CsRbHfBr6 (I-4)

CsRbHfBr6 was modelled from Rb2ZrBr6 (I4/m; itself a constructed crystal) by replacing Zr by Hf, then replacing 50% of the Rb by Cs in an ordered pattern.

Method
We optimised the atoms and lattice with plane-wave PBEsol in our DFT code, keeping the symmetry. We then ran the hybrid HSE06 (our DFT code) and the hybrid DD-r2SCANH+SOC (our DFT code) on the result. For comparison we relaxed it with the machine-learned potential PET-MAD-S 1.6.

Computing times, on virtual CPUs of a shared AMD EPYC server
Method | k-points | One run
PBEsol (our DFT code) | 5×5×5 | 53 s on 1 CPU
r2SCAN (our DFT code) | 5×5×5 | 48 s on 1 CPU
TM (VASP) | 5×5×5 | not given
HSE06 (our DFT code) | 3×3×3 | 71 s on 1 CPU
DD-r2SCANH+SOC (our DFT code) | 3×3×3 | 3.1 min on 6 CPUs
PET-MAD-S 1.6 | n/a | under 1 s on 1 CPU
One run is the wall time to compute the 9-atom cell from scratch, at fixed geometry with those k-points, plus any analysis of its bands, orbitals and charges, which differs between methods. One run of DD-r2SCANH+SOC (our DFT code) leaves out the run for its permittivity.

The formation energy's elemental references include the Br2 molecule. DD-r2SCANH is a dielectric-dependent global hybrid on r2SCAN, whose share of exact exchange is 1/ε∞. By the cell's electronic permittivity in r2SCAN, 1/ε∞ is 30.5%.

Structure
The crystal is tetragonal (I-4). Its primitive cell in extended XYZ format, in Å:
9
Lattice="-3.7783 3.7783 5.3527 3.7783 -3.7783 5.3527 3.7783 3.7783 -5.3527" pbc="T T T"
Br 0 0 2.601
Br 0 0 8.104
Br 1.793 1.885 -0.014
Br 1.985 1.893 5.339
Br 5.672 1.793 0.014
Br -1.893 1.985 5.367
Cs 0 3.778 2.676
Rb 3.778 0 2.676
Hf 0 0 0

Hf has 6 Br at 2.60 Å.

Stability
At 0 K, PBEsol finds a vibration that is very soft or unstable. PBEsol in the program VASP and local-orbital PBEsol in the program SIESTA relax the crystal into a higher symmetry, or very nearly so.

Properties
Band gap (eV): PBEsol gives 3.13, HSE06 gives 4.37, DD-r2SCANH+SOC gives 5.62
Formation energy (eV/atom): PBEsol gives −1.808, PET-MAD-S 1.6 gives −2.024
Volume per atom (Å³): PBEsol gives 33.96, PET-MAD-S 1.6 gives 35.19
Bulk modulus (GPa): PBEsol gives 12, PET-MAD-S 1.6 gives 12
Long-wavelength refractive index: PBEsol gives 1.88
Shear modulus (GPa): PBEsol gives 6, PET-MAD-S 1.6 gives 6
Debye temperature from elasticity (K): PBEsol gives 118, PET-MAD-S 1.6 gives 118

In PBEsol the gap is nearly direct; the valence edge is mainly Br p; the conduction edge is mainly Hf d.